Relaxed structures from a DFT study of these cases:
- a Si dangling bond (backed by three C) with added F near the interface of SiO2 on the polar faces of 4H-SiC (model 2)
- a Si dangling bond (backed by three C) near the interface of SiO2 on the polar faces of 4H-SiC (model 2)

They can include metastable forms and reference structures, such as a clean host or a free molecule. Learned potentials proposed many of the starting structures, and made any amorphous part.

A periodic cell (C91FH8O62Si119, charge -1), relaxed in r2SCAN:
281
Lattice="11.0972 0 0 -0.4268 11.089 0 -0.5752 0.4311 25.8088" pbc="T T T"
C 1.595 0.63 0.628
C 9.684 1.32 0.633
C 3.692 2.865 0.675
C 8.81 4.255 0.691
C 5.82 5.063 0.695
C 2.804 5.785 0.673
C -0.184 6.497 0.724
C 7.938 7.246 0.708
C 4.965 7.988 0.726
C 1.965 8.738 0.719
C 10.094 9.48 0.719
C 7.069 10.175 0.667
C 4.124 10.985 0.673
C 6.685 2.059 0.756
C 0.711 3.554 0.767
Si 3.265 1.132 1.321
Si 0.288 1.821 1.322
Si 8.396 2.54 1.328
Si 5.401 3.307 1.312
Si 7.548 5.524 1.322
Si 4.509 6.285 1.327
Si 1.538 7.016 1.323
Si 9.635 7.752 1.301
Si 6.661 8.456 1.35
Si 3.686 9.226 1.278
Si 0.709 9.997 1.282
Si 8.806 10.698 1.277
Si 6.254 0.35 1.351
Si 2.405 4.07 1.359
Si 10.507 4.764 1.357
C 6.244 0.35 3.236
C 3.263 1.114 3.218
C 0.272 1.829 3.219
C 8.387 2.561 3.224
C 5.395 3.324 3.214
C 2.406 4.057 3.245
C 10.506 4.77 3.211
C 7.526 5.52 3.223
C 4.529 6.27 3.225
C 1.572 6.989 3.177
C 9.616 7.737 3.165
C 6.666 8.482 3.239
C 3.686 9.248 3.17
C 0.707 10.026 3.15
C 8.789 10.702 3.171
Si 1.552 0.606 3.845
Si 9.662 1.321 3.84
Si 6.676 2.082 3.848
Si -0.158 6.543 3.787
Si 7.954 7.253 3.845
Si 4.946 8.01 3.84
Si 1.93 8.743 3.797
Si 10.13 9.439 3.807
Si 7.108 10.208 3.846
Si 4.102 10.95 3.845
Si 3.689 2.831 3.863
Si 0.687 3.56 3.86
Si 8.811 4.291 3.854
Si 5.816 5.044 3.851
Si 2.822 5.787 3.857
C -0.18 6.411 5.628
Si 0.269 8.248 5.602
C 9.663 1.351 5.741
C 6.668 2.093 5.746
C 5.81 5.042 5.75
C 4.961 7.997 5.74
C 2.059 8.776 5.671
C 10.032 9.543 5.699
C 7.093 10.222 5.742
C 4.104 10.972 5.745
C 1.549 0.602 5.758
C 3.684 2.832 5.763
C 0.699 3.55 5.763
C 8.795 4.293 5.753
C 2.815 5.789 5.761
C 7.966 7.256 5.75
Si 7.958 0.862 6.36
Si 4.965 1.597 6.381
Si 1.973 2.325 6.391
Si 10.085 3.071 6.381
Si 7.094 3.815 6.383
Si 4.099 4.564 6.393
Si 1.094 5.294 6.38
Si 9.268 6.015 6.357
Si 6.248 6.77 6.361
Si 3.234 7.53 6.364
Si 8.396 9 6.358
Si 5.379 9.728 6.353
Si 2.403 10.447 6.377
Si 10.5 11.194 6.381
F 0.334 7.905 7.349
C 7.956 0.882 8.259
C 4.966 1.602 8.298
C 1.974 2.335 8.309
C 10.087 3.072 8.302
C 7.095 3.824 8.302
C 4.1 4.564 8.309
C 1.107 5.306 8.327
C 9.276 6.024 8.281
C 6.245 6.766 8.267
C 3.213 7.514 8.276
C 8.395 8.986 8.263
C 5.384 9.726 8.256
C 2.393 10.461 8.307
C -0.589 11.201 8.307
Si 7.982 7.243 8.849
C 0.271 8.256 8.812
Si 7.103 10.245 8.836
Si 1.541 0.609 8.935
Si 9.655 1.355 8.925
Si 6.677 2.097 8.921
Si 3.682 2.834 8.93
Si 0.693 3.566 8.94
Si 8.81 4.303 8.928
Si 5.809 5.054 8.927
Si 2.816 5.796 8.945
Si 4.934 7.989 8.852
Si 4.116 10.957 8.908
Si 2.046 8.77 9.05
Si 10.031 9.529 9.011
Si -0.172 6.452 9.104
C 7.988 7.23 10.711
C 4.927 7.976 10.721
C 7.109 10.249 10.695
C 1.539 0.61 10.845
C 9.654 1.346 10.844
C 6.681 2.09 10.838
C 3.684 2.832 10.835
C 8.802 4.299 10.847
C 5.808 5.047 10.847
C 4.123 10.952 10.814
C 0.692 3.564 10.855
C 2.822 5.796 10.874
C 2.013 8.755 10.919
C 10.069 9.483 10.896
C -0.159 6.486 10.968
Si 6.673 8.485 11.142
Si 6.269 0.347 11.422
Si 3.26 1.097 11.442
Si 7.521 5.557 11.443
Si 0.258 1.847 11.493
Si 8.384 2.576 11.5
Si 5.395 3.31 11.482
Si 2.401 4.062 11.492
Si 10.498 4.769 11.531
Si 4.536 6.288 11.492
Si 9.628 7.736 11.492
Si 3.733 9.221 11.475
Si 0.704 9.976 11.498
Si 8.77 10.708 11.459
Si 1.565 7.035 11.555
C 6.668 8.476 12.872
C 6.296 0.315 13.342
C 3.268 1.083 13.331
C 0.239 1.856 13.427
C 5.401 3.285 13.412
C 2.404 4.067 13.402
C 10.489 4.796 13.414
C 7.504 5.589 13.351
C 9.602 7.738 13.421
C 3.767 9.214 13.378
C 0.703 9.967 13.391
C 8.756 10.665 13.356
C 8.395 2.576 13.452
C 4.547 6.298 13.491
C 1.557 7.08 13.472
Si 7.772 7.423 13.895
Si 5.206 8.063 13.917
Si 10.07 9.456 13.925
Si 7.039 9.973 13.872
Si 4.164 10.955 13.887
Si 1.544 0.618 13.958
Si 9.642 1.265 14.045
Si 6.696 2.023 14.015
Si 3.672 2.795 13.977
Si 0.68 3.593 14.045
Si 8.772 4.358 14.007
Si 5.836 5.032 13.987
Si -0.183 6.535 14.019
Si 2.806 5.804 14.082
Si 2.054 8.832 14.073
C 6.676 8.5 15.195
H 1.522 0.637 15.424
O 4.25 10.926 15.519
O 3.596 2.677 15.605
O 8.612 4.509 15.647
O 6.001 5.017 15.627
O 9.978 9.433 15.557
O 9.719 0.925 15.681
O 6.756 1.895 15.652
O 0.704 3.851 15.693
O 2.516 5.739 15.729
O -0.05 6.397 15.657
O 2.237 9.237 15.711
Si 1.023 5.346 16.309
H 6.692 8.514 16.28
Si 9.595 10.64 16.534
Si 7.312 4.82 16.569
Si 3.178 10.293 16.551
Si 3.562 2.054 17.084
O 2.918 0.544 17.203
Si 6.582 2.128 17.242
O 7.526 6.095 17.512
O 8.329 10.215 17.474
O -0.244 10.815 17.526
O 7.046 3.624 17.598
O 5.053 1.933 17.673
O 4.053 9.574 17.691
O 0.853 5.465 17.906
O 2.758 3.116 18.01
O 7.492 1.22 18.181
O 5.787 7.729 18.473
Si 7.922 11.104 18.775
O 0.733 1.852 18.888
Si 6.914 6.658 18.891
Si 4.489 8.589 18.87
Si 0.168 0.388 18.99
O 3.271 7.57 19.08
Si 1.928 2.791 19.362
O 9.724 0.477 19.489
Si 0.556 5.409 19.498
O 8.122 7.475 19.555
O 6.357 5.512 19.92
O 10.118 5.778 19.885
O -0.485 8.368 19.924
O 7.063 10.377 19.918
O 1.104 3.998 20.028
O 0.678 10.67 20.034
O 3.793 5.257 20.272
Si 9.512 7.234 20.304
O 4.759 9.344 20.278
O 5.329 0.812 20.352
O 2.939 2.108 20.409
O 1.421 6.448 20.375
Si 3.002 6.659 20.375
Si 5.698 10.566 20.765
Si 5.233 4.851 20.898
Si 0.204 9.44 20.944
Si 4.37 1.863 21.108
O 5.236 3.241 21.057
O 3.516 7.401 21.706
O 1.414 8.86 21.816
O 9.161 7.459 21.871
O 10.137 9.899 21.975
O 6.027 10.624 22.346
O 5.363 5.435 22.404
O 4.011 1.205 22.543
Si 2.718 8.422 22.655
Si 9.345 8.772 22.813
O 3.556 9.728 23.087
O 8 9.397 23.401
Si 6.997 10.646 23.642
Si 3.102 11.19 23.617
O 8.151 0.998 23.752
Si 5.506 4.698 23.835
O 1.483 11.072 23.82
O 7.024 4.193 23.911
O -0.417 1.155 24.047
O 4.591 3.359 24.013
O 2.72 4.928 24.014
O 2.454 7.624 24.024
O 1.905 2.501 24.081
O 10.246 8.293 24.061
O 9.361 3.372 24.173
O 0.463 6.014 24.185
O 8.969 6.001 24.167
Si 1.097 1.172 24.591
Si 9.291 1.804 24.583
Si 3.081 3.463 24.637
Si 8.387 4.578 24.666
Si 2.004 6.208 24.659
Si 10.266 6.812 24.717
O 4.142 0.574 25.037
O 5.226 5.757 25.043
O 6.223 10.389 25.034
H 7.289 7.683 25.422
H 4.436 8.392 25.441
H 1.364 9.159 25.434
H 9.534 9.892 25.436
H 6.1 2.431 25.473
H 0.152 3.993 25.482

A periodic cell (C91FH8O62Si119, charge +1), relaxed in r2SCAN:
281
Lattice="11.0972 0 0 -0.4268 11.089 0 -0.5752 0.4311 25.8088" pbc="T T T"
C 1.593 0.623 0.641
C 9.686 1.328 0.623
C 7.066 10.175 0.645
C 3.692 2.863 0.678
C 8.814 4.255 0.687
C 5.823 5.062 0.686
C 2.801 5.789 0.686
C -0.18 6.496 0.726
C 7.95 7.247 0.725
C 4.971 7.986 0.722
C 1.969 8.735 0.722
C 10.098 9.48 0.722
C 4.125 10.987 0.663
C 6.686 2.061 0.751
C 0.714 3.551 0.766
Si 8.798 10.708 1.231
Si 6.255 0.353 1.334
Si 3.267 1.133 1.313
Si 0.287 1.819 1.31
Si 8.396 2.543 1.313
Si 5.402 3.307 1.3
Si 10.507 4.758 1.335
Si 7.551 5.52 1.312
Si 4.514 6.283 1.315
Si 1.536 7.016 1.317
Si 9.65 7.75 1.298
Si 6.667 8.458 1.336
Si 3.695 9.228 1.252
Si 0.714 9.991 1.272
Si 2.408 4.067 1.35
C 8.764 10.728 3.134
C 6.245 0.353 3.227
C 3.265 1.111 3.215
C 0.273 1.821 3.215
C 8.387 2.563 3.217
C 5.399 3.325 3.208
C 2.407 4.058 3.241
C 10.505 4.75 3.205
C 7.533 5.523 3.219
C 4.532 6.271 3.219
C 1.554 7.012 3.203
C 9.657 7.748 3.188
C 6.677 8.482 3.232
C 3.711 9.252 3.167
C 0.704 9.988 3.173
Si -0.168 6.469 3.747
Si 2.013 8.76 3.749
Si 10.051 9.517 3.714
Si 1.557 0.607 3.842
Si 9.658 1.336 3.832
Si 6.676 2.085 3.843
Si 5.82 5.042 3.846
Si 7.96 7.251 3.843
Si 4.966 7.999 3.835
Si 7.095 10.212 3.838
Si 4.114 10.964 3.841
Si 3.694 2.832 3.857
Si 0.699 3.547 3.857
Si 8.802 4.283 3.851
Si 2.831 5.781 3.854
C -0.152 6.47 5.61
C 10.063 9.522 5.579
C 1.554 0.608 5.749
C 9.668 1.336 5.735
C 6.672 2.091 5.74
C 8.811 4.292 5.749
C 5.819 5.041 5.743
C 7.969 7.254 5.744
C 4.957 7.999 5.732
C 2.002 8.753 5.661
C 7.109 10.22 5.734
C 4.107 10.958 5.74
C 3.688 2.827 5.756
C 0.698 3.56 5.759
C 2.828 5.779 5.75
Si 0.267 8.245 5.807
Si 8.402 8.991 6.343
Si 7.957 0.865 6.366
Si 4.969 1.595 6.388
Si 1.981 2.333 6.397
Si 10.089 3.06 6.391
Si 7.1 3.813 6.39
Si 4.114 4.553 6.395
Si 1.122 5.294 6.379
Si 9.259 6.016 6.359
Si 6.248 6.763 6.367
Si 3.245 7.501 6.36
Si 5.393 9.725 6.36
Si 2.401 10.468 6.376
Si 10.516 11.191 6.364
F -0.109 8.17 7.398
C 7.959 0.879 8.255
C 4.968 1.598 8.294
C 1.977 2.33 8.303
C 10.092 3.06 8.3
C 7.1 3.821 8.298
C 4.106 4.559 8.302
C 1.114 5.304 8.312
C 9.288 6.016 8.273
C 6.253 6.764 8.261
C 3.225 7.509 8.257
C 8.423 8.992 8.258
C 5.395 9.723 8.252
C 2.399 10.454 8.29
C -0.585 11.172 8.297
Si 7.112 10.245 8.844
Si 1.544 0.604 8.937
Si 9.655 1.344 8.934
Si 6.679 2.094 8.93
Si 3.687 2.83 8.937
Si 0.696 3.556 8.946
Si 8.812 4.293 8.937
Si 5.815 5.05 8.934
Si 2.827 5.789 8.948
Si 7.99 7.242 8.852
Si 4.947 7.987 8.855
C 0.271 8.241 8.873
Si 4.126 10.955 8.912
Si 2.062 8.762 9.024
Si -0.164 6.423 9.116
Si 10.022 9.541 9.105
C 7.989 7.231 10.704
C 4.923 7.973 10.713
C 7.107 10.249 10.694
C 1.535 0.605 10.835
C 9.652 1.343 10.844
C 6.679 2.087 10.835
C 3.684 2.83 10.83
C 0.691 3.563 10.849
C 8.802 4.298 10.844
C 5.808 5.045 10.841
C 4.117 10.947 10.805
C 2.821 5.794 10.863
C 1.993 8.746 10.892
C 10.049 9.496 10.949
C -0.16 6.485 10.968
Si 6.671 8.485 11.145
Si 6.263 0.344 11.428
Si 3.258 1.095 11.443
Si 7.519 5.556 11.446
Si 0.255 1.845 11.499
Si 8.382 2.575 11.508
Si 5.394 3.308 11.489
Si 2.401 4.059 11.495
Si 10.496 4.764 11.539
Si 4.535 6.285 11.496
Si 9.62 7.733 11.514
Si 3.724 9.217 11.469
Si 0.7 9.979 11.513
Si 8.753 10.718 11.493
Si 1.563 7.029 11.56
C 6.666 8.475 12.872
C 6.289 0.312 13.338
C 3.263 1.081 13.324
C 7.502 5.589 13.345
C 0.237 1.855 13.423
C 5.399 3.283 13.409
C 2.402 4.065 13.396
C 10.486 4.794 13.413
C 9.596 7.735 13.429
C 3.757 9.21 13.364
C 0.701 9.966 13.393
C 8.743 10.669 13.376
C 8.392 2.575 13.451
C 4.543 6.295 13.483
C 1.554 7.079 13.467
Si 7.764 7.421 13.902
Si 5.199 8.06 13.914
Si 10.064 9.457 13.936
Si 7.028 9.971 13.883
Si 4.157 10.951 13.886
Si 1.542 0.619 13.964
Si 6.693 2.02 14.022
Si 3.67 2.793 13.981
Si 0.679 3.592 14.05
Si 8.767 4.357 14.012
Si 5.834 5.031 13.99
Si -0.185 6.531 14.027
Si 9.639 1.268 14.061
Si 2.803 5.801 14.085
Si 2.051 8.83 14.08
C 6.662 8.496 15.196
H 1.522 0.641 15.428
O 4.247 10.913 15.512
O 3.593 2.673 15.602
O 8.607 4.513 15.646
O 6.001 5.025 15.623
O 9.978 9.433 15.562
O 9.732 0.929 15.688
O 6.757 1.889 15.651
O 0.705 3.851 15.691
O 2.516 5.737 15.724
O -0.047 6.394 15.658
O 2.236 9.232 15.707
Si 1.024 5.344 16.318
H 6.672 8.508 16.281
Si 9.6 10.639 16.545
Si 7.308 4.824 16.575
Si 3.176 10.289 16.555
Si 3.559 2.052 17.088
O 2.914 0.542 17.193
Si 6.582 2.125 17.246
O 7.529 6.1 17.513
O 8.328 10.217 17.472
O -0.237 10.81 17.531
O 7.036 3.624 17.594
O 5.052 1.922 17.668
O 4.05 9.568 17.691
O 0.855 5.466 17.91
O 2.76 3.117 18.009
O 7.498 1.223 18.184
O 5.789 7.731 18.471
Si 7.925 11.105 18.778
O 0.733 1.854 18.883
Si 6.915 6.661 18.894
Si 4.488 8.584 18.871
Si 0.172 0.39 18.994
O 3.271 7.564 19.085
Si 1.925 2.794 19.361
O 9.728 0.47 19.494
Si 0.553 5.409 19.505
O 8.118 7.477 19.569
O 6.356 5.511 19.917
O 10.116 5.781 19.891
O -0.486 8.374 19.933
O 7.062 10.375 19.917
O 1.102 3.998 20.032
O 0.686 10.677 20.04
O 3.789 5.251 20.281
Si 9.513 7.237 20.308
O 4.753 9.34 20.281
O 5.325 0.81 20.354
O 2.936 2.112 20.411
O 1.417 6.449 20.384
Si 2.999 6.653 20.378
Si 5.695 10.562 20.755
Si 5.234 4.848 20.891
Si 0.208 9.447 20.944
Si 4.368 1.865 21.102
O 5.237 3.24 21.07
O 3.511 7.391 21.717
O 1.413 8.871 21.831
O 9.168 7.465 21.883
O 10.146 9.911 21.985
O 6.025 10.618 22.343
O 5.368 5.436 22.403
O 4.005 1.21 22.547
Si 2.72 8.423 22.654
Si 9.35 8.783 22.811
O 3.564 9.722 23.107
O 8.013 9.408 23.427
Si 6.992 10.645 23.63
Si 3.109 11.189 23.61
O 8.135 1.003 23.766
Si 5.506 4.699 23.824
O 1.491 11.063 23.841
O 7.02 4.182 23.922
O 4.593 3.36 24.026
O 2.723 4.93 24.033
O 2.449 7.633 24.037
O -0.42 1.144 24.058
O 1.893 2.502 24.1
O 10.246 8.303 24.074
O 9.373 3.379 24.17
O 0.459 6.007 24.197
O 8.961 6.01 24.176
Si 1.096 1.163 24.587
Si 9.289 1.809 24.564
Si 3.081 3.46 24.633
Si 8.388 4.579 24.651
Si 2.002 6.215 24.656
Si 10.266 6.818 24.704
O 4.146 0.587 25.038
O 5.234 5.762 25.041
O 6.207 10.383 25.026
H 7.328 7.693 25.437
H 4.442 8.393 25.436
H 1.368 9.152 25.436
H 9.547 9.875 25.438
H 6.1 2.435 25.466
H 0.154 3.989 25.48

A periodic cell (C91FH8O62Si119, net moment 1 μB), relaxed in r2SCAN:
281
Lattice="11.0972 0 0 -0.4268 11.089 0 -0.5752 0.4311 25.8088" pbc="T T T"
C 1.59 0.632 0.645
C 9.685 1.336 0.628
C 7.067 10.182 0.647
C 3.69 2.87 0.681
C 8.823 4.268 0.711
C 5.823 5.07 0.692
C 2.799 5.795 0.694
C -0.181 6.506 0.736
C 7.954 7.253 0.735
C 4.976 7.989 0.713
C 1.967 8.74 0.726
C 10.095 9.483 0.729
C 4.126 10.996 0.655
C 6.689 2.071 0.754
C 0.706 3.567 0.794
Si 3.702 9.235 1.241
Si 8.798 10.715 1.24
Si 6.256 0.361 1.336
Si 3.266 1.138 1.319
Si 0.285 1.829 1.325
Si 8.397 2.552 1.327
Si 5.401 3.314 1.308
Si 7.549 5.528 1.326
Si 4.514 6.291 1.324
Si 1.531 7.021 1.334
Si 9.652 7.755 1.32
Si 6.668 8.465 1.341
Si 0.711 9.998 1.284
Si 2.407 4.074 1.365
Si 10.51 4.785 1.381
C 3.724 9.263 3.139
C 8.763 10.737 3.135
C 6.247 0.363 3.224
C 3.262 1.114 3.216
C 0.271 1.833 3.223
C 8.389 2.578 3.224
C 5.396 3.33 3.212
C 2.408 4.061 3.25
C 7.528 5.528 3.226
C 4.53 6.278 3.223
C 1.551 7.013 3.212
C 9.654 7.75 3.205
C 6.679 8.489 3.232
C 0.699 9.99 3.175
C 10.513 4.795 3.265
Si 2.029 8.76 3.736
Si 10.043 9.513 3.73
Si 9.656 1.344 3.841
Si 6.677 2.093 3.849
Si -0.156 6.53 3.836
Si 4.966 8.01 3.835
Si 7.094 10.221 3.842
Si 4.115 10.967 3.839
Si 1.552 0.606 3.854
Si 3.692 2.832 3.866
Si 0.7 3.558 3.879
Si 8.801 4.298 3.872
Si 5.815 5.046 3.854
Si 2.829 5.784 3.865
Si 7.955 7.255 3.854
C 2.071 8.732 5.573
C 9.999 9.516 5.566
C 9.658 1.352 5.735
C 6.67 2.097 5.742
C 5.812 5.038 5.747
C 7.954 7.248 5.744
C 4.965 8 5.73
C 7.096 10.227 5.733
C 4.114 10.965 5.734
C 1.547 0.6 5.751
C 3.684 2.822 5.76
C 0.695 3.569 5.77
C 8.809 4.306 5.76
C 2.828 5.772 5.755
C -0.142 6.556 5.767
Si 0.293 8.345 5.98
Si 3.248 7.502 6.347
Si 8.381 8.984 6.337
Si 7.953 0.869 6.37
Si 4.968 1.593 6.391
Si 1.975 2.323 6.401
Si 10.083 3.067 6.4
Si 7.096 3.816 6.396
Si 4.108 4.546 6.399
Si 1.13 5.296 6.415
Si 9.242 6.03 6.392
Si 6.24 6.761 6.369
Si 5.388 9.729 6.362
Si 2.417 10.447 6.375
Si 10.489 11.193 6.375
F 0.549 9.397 7.206
C 8.405 8.977 8.241
C 7.951 0.876 8.258
C 4.968 1.592 8.297
C 1.975 2.315 8.305
C 10.082 3.061 8.306
C 7.089 3.81 8.302
C 4.101 4.549 8.304
C 1.121 5.262 8.319
C 9.248 5.988 8.277
C 6.24 6.756 8.261
C 3.214 7.501 8.251
C 5.393 9.718 8.253
C 2.431 10.448 8.316
C 10.476 11.201 8.318
Si 7.977 7.235 8.848
C 0.248 8.159 8.839
Si 7.112 10.235 8.836
Si 1.541 0.587 8.931
Si 9.647 1.346 8.945
Si 6.672 2.086 8.93
Si 3.682 2.819 8.935
Si 0.695 3.538 8.947
Si 8.797 4.282 8.938
Si 5.807 5.043 8.933
Si 2.821 5.782 8.944
Si 4.929 7.983 8.851
Si 4.126 10.948 8.924
Si -0.175 6.423 9.019
Si 2.003 8.726 9.03
Si 10.054 9.475 9.025
C 7.984 7.223 10.7
C 4.923 7.966 10.712
C 7.108 10.241 10.689
C 1.536 0.594 10.835
C 6.679 2.081 10.838
C 3.682 2.82 10.831
C 0.69 3.549 10.849
C 8.796 4.288 10.845
C 5.804 5.037 10.842
C 4.127 10.942 10.818
C 9.646 1.34 10.852
C 2.821 5.785 10.861
C -0.161 6.475 10.924
C 2.015 8.739 10.906
C 10.054 9.478 10.906
Si 6.671 8.477 11.138
Si 6.27 0.336 11.428
Si 3.257 1.082 11.441
Si 7.518 5.55 11.44
Si 0.255 1.833 11.495
Si 8.38 2.568 11.51
Si 5.392 3.3 11.485
Si 2.399 4.051 11.489
Si 10.497 4.762 11.515
Si 4.532 6.279 11.49
Si 1.556 7.025 11.538
Si 9.631 7.724 11.479
Si 3.728 9.21 11.471
Si 0.7 9.957 11.492
Si 8.765 10.699 11.467
C 6.666 8.468 12.867
C 6.296 0.305 13.342
C 3.265 1.072 13.326
C 7.501 5.581 13.342
C 0.238 1.846 13.423
C 5.399 3.276 13.409
C 2.403 4.057 13.393
C 10.487 4.788 13.399
C 9.6 7.726 13.409
C 3.765 9.203 13.372
C 0.701 9.956 13.383
C 8.75 10.657 13.36
C 8.392 2.569 13.454
C 4.544 6.288 13.483
C 1.552 7.068 13.456
Si 7.771 7.413 13.887
Si 5.204 8.053 13.912
Si 10.068 9.445 13.92
Si 7.036 9.963 13.873
Si 4.162 10.944 13.885
Si 1.542 0.606 13.955
Si 9.64 1.256 14.048
Si 6.694 2.014 14.018
Si 3.669 2.785 13.974
Si 0.678 3.585 14.039
Si 8.771 4.352 14.002
Si 5.833 5.024 13.985
Si -0.185 6.526 14.01
Si 2.801 5.796 14.075
Si 2.051 8.821 14.067
C 6.675 8.487 15.19
H 1.519 0.624 15.421
O 4.248 10.913 15.516
O 3.595 2.668 15.6
O 8.613 4.512 15.641
O 6.003 5.016 15.622
O -0.053 6.391 15.647
O 9.977 9.421 15.551
O 9.724 0.916 15.681
O 6.753 1.887 15.652
O 0.7 3.848 15.684
O 2.512 5.734 15.719
O 2.234 9.227 15.703
Si 1.019 5.343 16.304
H 6.691 8.498 16.275
Si 3.173 10.283 16.547
Si 9.598 10.627 16.531
Si 7.314 4.819 16.567
Si 3.561 2.047 17.081
O 2.917 0.537 17.197
Si 6.581 2.124 17.242
O 7.529 6.093 17.513
O 8.329 10.208 17.469
O -0.242 10.801 17.523
O 7.047 3.62 17.593
O 5.052 1.93 17.672
O 4.045 9.564 17.691
O 0.85 5.467 17.901
O 2.757 3.113 18.001
O 7.492 1.216 18.181
O 5.789 7.727 18.474
Si 7.924 11.099 18.769
O 0.731 1.849 18.88
Si 6.915 6.655 18.89
Si 4.489 8.583 18.87
Si 0.169 0.383 18.983
O 3.274 7.562 19.09
Si 1.924 2.79 19.351
O 9.727 0.466 19.487
Si 0.554 5.409 19.494
O 8.118 7.47 19.569
O 6.356 5.507 19.918
O 10.118 5.779 19.891
O -0.487 8.371 19.932
O 7.064 10.373 19.915
O 1.102 3.996 20.02
O 0.682 10.672 20.034
O 3.791 5.251 20.291
Si 9.512 7.234 20.309
O 4.756 9.34 20.28
O 5.326 0.809 20.351
O 2.937 2.111 20.402
O 1.418 6.444 20.38
Si 2.999 6.653 20.383
Si 5.698 10.563 20.755
Si 5.237 4.847 20.897
Si 0.206 9.445 20.942
Si 4.366 1.865 21.098
O 5.238 3.238 21.068
O 3.508 7.393 21.722
O 1.412 8.87 21.827
O 9.168 7.464 21.883
O 10.145 9.909 21.982
O 6.029 10.624 22.341
O 5.382 5.433 22.407
O 4 1.212 22.539
Si 2.715 8.426 22.659
Si 9.35 8.783 22.814
O 3.557 9.728 23.105
O 8.012 9.412 23.421
Si 6.995 10.653 23.632
Si 3.104 11.197 23.611
O 8.141 1.011 23.763
Si 5.508 4.704 23.836
O 1.487 11.072 23.843
O 7.022 4.19 23.95
O 4.589 3.368 24.024
O 2.719 4.938 24.037
O 2.443 7.637 24.039
O -0.42 1.155 24.058
O 1.894 2.509 24.102
O 10.246 8.305 24.075
O 9.372 3.389 24.179
O 0.456 6.013 24.207
O 8.959 6.018 24.186
Si 1.094 1.173 24.597
Si 9.289 1.818 24.574
Si 3.079 3.468 24.64
Si 8.393 4.588 24.675
Si 1.999 6.221 24.669
Si 10.263 6.824 24.72
O 4.147 0.603 25.029
O 5.227 5.769 25.045
O 6.209 10.392 25.024
H 7.339 7.698 25.448
H 4.457 8.381 25.429
H 1.352 9.148 25.442
H 9.541 9.869 25.446
H 6.106 2.447 25.47
H 0.129 4.021 25.508
